Relaxed surfaces of AgWPd2 (P63/mmc)

Miller indices refer to the conventional cell with roughly a = 2.8 Å, c = 18.4 Å. A slab's termination, or an adsorbate's site, needn't be the most stable one. Unless it was free, the lattice is the bulk crystal's, which may come from another functional.

A (0001) slab (2 Ag, 4 Pd and 2 W atoms), relaxed in RPBE with the first 4 atoms held:
8
Lattice="2.8688 0 0 -1.4344 2.4844 0 0 0 30.7692" pbc="T T F"
W 0 1.656 11.99
Pd 1.434 0.828 14.159
Ag 0 0 16.61
Pd 0 1.656 19.061
Ag 0 0 7.382
Pd 1.434 0.828 9.822
W 1.434 0.828 21.243
Pd 0 1.656 23.385

A (0001) slab with O added as an adsorbate (6 Ag, 1 O, 12 Pd and 6 W atoms), relaxed in RPBE with the first 18 atoms held:
25
Lattice="0 4.9689 0 -4.3032 2.4844 0 0 0 30.7692" pbc="T T F"
Ag 0 0 6.132
Ag -1.434 2.484 6.132
Ag -2.869 4.969 6.132
Pd -1.434 0.828 8.572
Pd -2.869 3.313 8.572
Pd 0 3.313 8.572
W -2.869 1.656 10.74
W 0 1.656 10.74
W -1.434 4.141 10.74
Pd -1.434 0.828 12.909
Pd -2.869 3.313 12.909
Pd 0 3.313 12.909
Ag 0 0 15.36
Ag -1.434 2.484 15.36
Ag -2.869 4.969 15.36
Pd -2.869 1.656 17.811
Pd 0 1.656 17.811
Pd -1.434 4.141 17.811
W -1.434 0.828 19.96
W -2.869 3.313 20.01
W 0 3.313 20.01
Pd -2.842 1.641 22.152
Pd -0.026 1.641 22.152
Pd -1.434 4.171 22.152
O -1.434 0.828 23.501

A (0001) slab with O added as an adsorbate (6 Ag, 1 O, 12 Pd and 6 W atoms), relaxed in RPBE with the first 18 atoms held:
25
Lattice="0 4.9689 0 -4.3032 2.4844 0 0 0 30.7692" pbc="T T F"
Ag 0 0 6.132
Ag -1.434 2.484 6.132
Ag -2.869 4.969 6.132
Pd -1.434 0.828 8.572
Pd -2.869 3.313 8.572
Pd 0 3.313 8.572
W -2.869 1.656 10.74
W 0 1.656 10.74
W -1.434 4.141 10.74
Pd -1.434 0.828 12.909
Pd -2.869 3.313 12.909
Pd 0 3.313 12.909
Ag 0 0 15.36
Ag -1.434 2.484 15.36
Ag -2.869 4.969 15.36
Pd -2.869 1.656 17.811
Pd 0 1.656 17.811
Pd -1.434 4.141 17.811
W -1.448 0.836 19.99
W -2.855 3.32 19.99
W 0 3.297 19.99
Pd 0 1.568 22.148
Pd -2.946 1.701 22.148
Pd -1.358 4.185 22.148
O 0 0 23.587

A (0001) slab with OH added as an adsorbate (6 Ag, 1 H, 1 O, 12 Pd and 6 W atoms), relaxed in RPBE with the first 18 atoms held:
26
Lattice="0 4.9689 0 -4.3032 2.4844 0 0 0 30.7692" pbc="T T F"
Ag 0 0 6.132
Ag -1.434 2.484 6.132
Ag -2.869 4.969 6.132
Pd -1.434 0.828 8.572
Pd -2.869 3.313 8.572
Pd 0 3.313 8.572
W -2.869 1.656 10.74
W 0 1.656 10.74
W -1.434 4.141 10.74
Pd -1.434 0.828 12.909
Pd -2.869 3.313 12.909
Pd 0 3.313 12.909
Ag 0 0 15.36
Ag -1.434 2.484 15.36
Ag -2.869 4.969 15.36
Pd -2.869 1.656 17.811
Pd 0 1.656 17.811
Pd -1.434 4.141 17.811
W -1.442 0.833 19.988
W -2.855 3.324 19.989
W -0.003 3.295 19.989
Pd -0.025 1.62 22.129
Pd -2.871 1.658 22.102
Pd -1.416 4.181 22.129
O -0.366 5.179 23.875
H -0.943 5.508 24.585

A (0001) slab with OH added as an adsorbate (6 Ag, 1 H, 1 O, 12 Pd and 6 W atoms), relaxed in RPBE with the first 18 atoms held:
26
Lattice="0 4.9689 0 -4.3032 2.4844 0 0 0 30.7692" pbc="T T F"
Ag 0 0 6.132
Ag -1.434 2.484 6.132
Ag -2.869 4.969 6.132
Pd -1.434 0.828 8.572
Pd -2.869 3.313 8.572
Pd 0 3.313 8.572
W -2.869 1.656 10.74
W 0 1.656 10.74
W -1.434 4.141 10.74
Pd -1.434 0.828 12.909
Pd -2.869 3.313 12.909
Pd 0 3.313 12.909
Ag 0 0 15.36
Ag -1.434 2.484 15.36
Ag -2.869 4.969 15.36
Pd -2.869 1.656 17.811
Pd 0 1.656 17.811
Pd -1.434 4.141 17.811
W -1.434 0.828 19.978
W -2.869 3.313 20
W 0 3.313 20
Pd -2.846 1.643 22.122
Pd -0.023 1.643 22.122
Pd -1.434 4.167 22.122
O -1.434 0.828 23.796
H -1.434 0.828 24.767

A (0001) slab with OH added as an adsorbate (6 Ag, 1 H, 1 O, 12 Pd and 6 W atoms), relaxed in RPBE with the first 18 atoms held:
26
Lattice="0 4.9689 0 -4.3032 2.4844 0 0 0 30.7692" pbc="T T F"
Ag 0 0 6.132
Ag -1.434 2.484 6.132
Ag -2.869 4.969 6.132
Pd -1.434 0.828 8.572
Pd -2.869 3.313 8.572
Pd 0 3.313 8.572
W -2.869 1.656 10.74
W 0 1.656 10.74
W -1.434 4.141 10.74
Pd -1.434 0.828 12.909
Pd -2.869 3.313 12.909
Pd 0 3.313 12.909
Ag 0 0 15.36
Ag -1.434 2.484 15.36
Ag -2.869 4.969 15.36
Pd -2.869 1.656 17.811
Pd 0 1.656 17.811
Pd -1.434 4.141 17.811
W -2.868 3.312 19.987
W 0 3.314 19.987
W -1.436 5.796 19.987
Pd -2.869 1.656 22.118
Pd 0 1.656 22.098
Pd -1.434 4.141 22.118
O 0 1.656 24.121
H 0 1.656 25.086
